Relaxed structures: P63/mmc Ti2AlN(0001) on Fm-3m PtIn2(111)

7 cells of Ti2AlN(0001) on 3 of PtIn2(111), with [1-540] along [1-21]; the film is strained by −0.6% and −0.6% in the plane and +0.4% along its normal. The learned potential PET-MAD placed the film on the substrate, for up to three pairs of terminations. DFT then relaxed up to 6 Å on each side of the interface, with the rest of the substrate held and the rest of the film rigid, and the same atoms of each slab alone.

The interface (14 Al, 24 In, 14 N, 12 Pt and 28 Ti atoms), relaxed in r2SCAN+rVV10:
92
Lattice="0 7.8221 0 -6.7742 -3.9111 0 0 0 40.32" pbc="T T F"
In -6.769 -1.303 7.132
In -4.511 2.608 7.132
In -2.253 6.519 7.132
Pt -4.511 0 7.967
Pt -6.769 3.911 7.967
Pt -2.253 3.911 7.967
In -6.769 1.305 8.893
In -2.253 1.305 8.893
In -4.511 5.216 8.893
In -6.771 -3.909 10.733
In -4.513 0.002 10.733
In -2.255 3.913 10.733
Pt -4.516 -2.607 11.65
Pt -2.258 1.304 11.65
Pt 0 5.215 11.65
In -2.258 -1.304 12.571
In -4.516 2.607 12.571
In 0 2.607 12.571
In -4.516 -2.607 14.415
In -2.258 1.304 14.415
In 0 5.215 14.415
Pt -4.516 2.608 15.204
Pt -2.258 -1.304 15.37
Pt 0 2.611 15.383
In -4.503 -0.075 16.346
In -0.069 0.03 16.333
In -2.198 3.958 16.345
In -4.528 2.617 17.756
In -2.261 -1.295 18.213
In -0.009 2.616 18.168
Pt -4.534 -0.429 19.568
Pt -0.382 0.244 19.578
In -6.345 1.573 19.584
In -2.708 1.562 19.581
Pt -1.877 4.129 19.573
In -4.515 4.72 19.58
Ti -0.005 2.623 21.697
Ti -3.856 -1.818 21.896
Ti -1.927 0.351 21.896
Ti -4.802 0.943 21.905
Ti -2.93 3.218 21.905
Ti -5.835 3.702 21.906
Ti -1.013 5.419 21.898
N -5.495 -2.398 22.977
N -6.464 0.378 22.977
N -1.609 2.061 22.977
N -3.547 -0.168 23.062
N -4.523 2.621 23.051
N -2.597 4.86 23.061
N -0.651 7.081 23.062
Ti -2.264 -1.29 24.23
Ti -5.189 -0.736 24.175
Ti -0.322 0.965 24.175
Ti -3.218 1.51 24.202
Ti -6.137 2.046 24.203
Ti -1.283 3.721 24.175
Ti -4.213 4.306 24.203
Al -3.878 -1.851 26.438
Al -1.942 0.384 26.438
Al -4.846 0.943 26.438
Al -0.007 2.619 26.438
Al -2.91 3.178 26.438
Al -5.813 3.737 26.438
Al -0.975 5.413 26.438
Ti -2.265 -1.29 28.648
Ti -5.169 -0.732 28.648
Ti -0.33 0.945 28.648
Ti -3.233 1.503 28.648
Ti -6.136 2.062 28.648
Ti -1.298 3.738 28.648
Ti -4.201 4.297 28.648
N -5.491 -2.407 29.818
N -3.555 -0.172 29.818
N -6.458 0.387 29.818
N -1.62 2.063 29.818
N -4.523 2.622 29.818
N -2.587 4.857 29.818
N -0.652 7.091 29.818
Ti -3.877 -1.85 30.994
Ti -1.941 0.385 30.994
Ti -4.845 0.944 30.994
Ti -0.006 2.62 30.994
Ti -2.909 3.179 30.994
Ti -5.812 3.738 30.994
Ti -0.974 5.414 30.994
Al -2.263 -1.291 33.227
Al -5.166 -0.732 33.227
Al -0.327 0.944 33.227
Al -3.23 1.503 33.227
Al -6.134 2.061 33.227
Al -1.295 3.738 33.227
Al -4.198 4.296 33.227

The strained slab of P63/mmc Ti2AlN(0001) alone (14 Al, 14 N and 28 Ti atoms), relaxed in r2SCAN+rVV10:
56
Lattice="0 7.8221 0 -6.7742 -3.9111 0 0 0 25.6" pbc="T T F"
Ti -3.875 -1.842 7.128
Ti -1.94 0.393 7.128
Ti -4.843 0.952 7.128
Ti -0.004 2.628 7.128
Ti -2.908 3.187 7.128
Ti -5.811 3.746 7.128
Ti -0.972 5.422 7.128
N -5.488 -2.401 8.268
N -3.553 -0.166 8.268
N -6.456 0.393 8.268
N -1.617 2.069 8.268
N -4.521 2.628 8.268
N -2.585 4.863 8.268
N -0.649 7.098 8.268
Ti -2.262 -1.283 9.437
Ti -5.166 -0.725 9.437
Ti -0.327 0.952 9.437
Ti -3.23 1.51 9.437
Ti -6.133 2.069 9.437
Ti -1.295 3.745 9.437
Ti -4.198 4.304 9.437
Al -3.876 -1.843 11.684
Al -1.94 0.392 11.684
Al -4.843 0.951 11.684
Al -0.005 2.627 11.684
Al -2.908 3.186 11.684
Al -5.811 3.745 11.684
Al -0.972 5.421 11.684
Ti -2.263 -1.283 13.894
Ti -5.166 -0.724 13.894
Ti -0.328 0.952 13.894
Ti -3.231 1.511 13.894
Ti -6.134 2.07 13.894
Ti -1.295 3.746 13.894
Ti -4.199 4.305 13.894
N -5.488 -2.399 15.064
N -3.553 -0.164 15.064
N -6.456 0.395 15.064
N -1.617 2.071 15.064
N -4.521 2.63 15.064
N -2.585 4.864 15.064
N -0.65 7.099 15.064
Ti -3.875 -1.842 16.24
Ti -1.939 0.393 16.24
Ti -4.842 0.952 16.24
Ti -0.004 2.628 16.24
Ti -2.907 3.187 16.24
Ti -5.81 3.746 16.24
Ti -0.971 5.422 16.24
Al -2.26 -1.283 18.473
Al -5.164 -0.724 18.473
Al -0.325 0.952 18.473
Al -3.228 1.511 18.473
Al -6.131 2.069 18.473
Al -1.293 3.745 18.473
Al -4.196 4.304 18.473
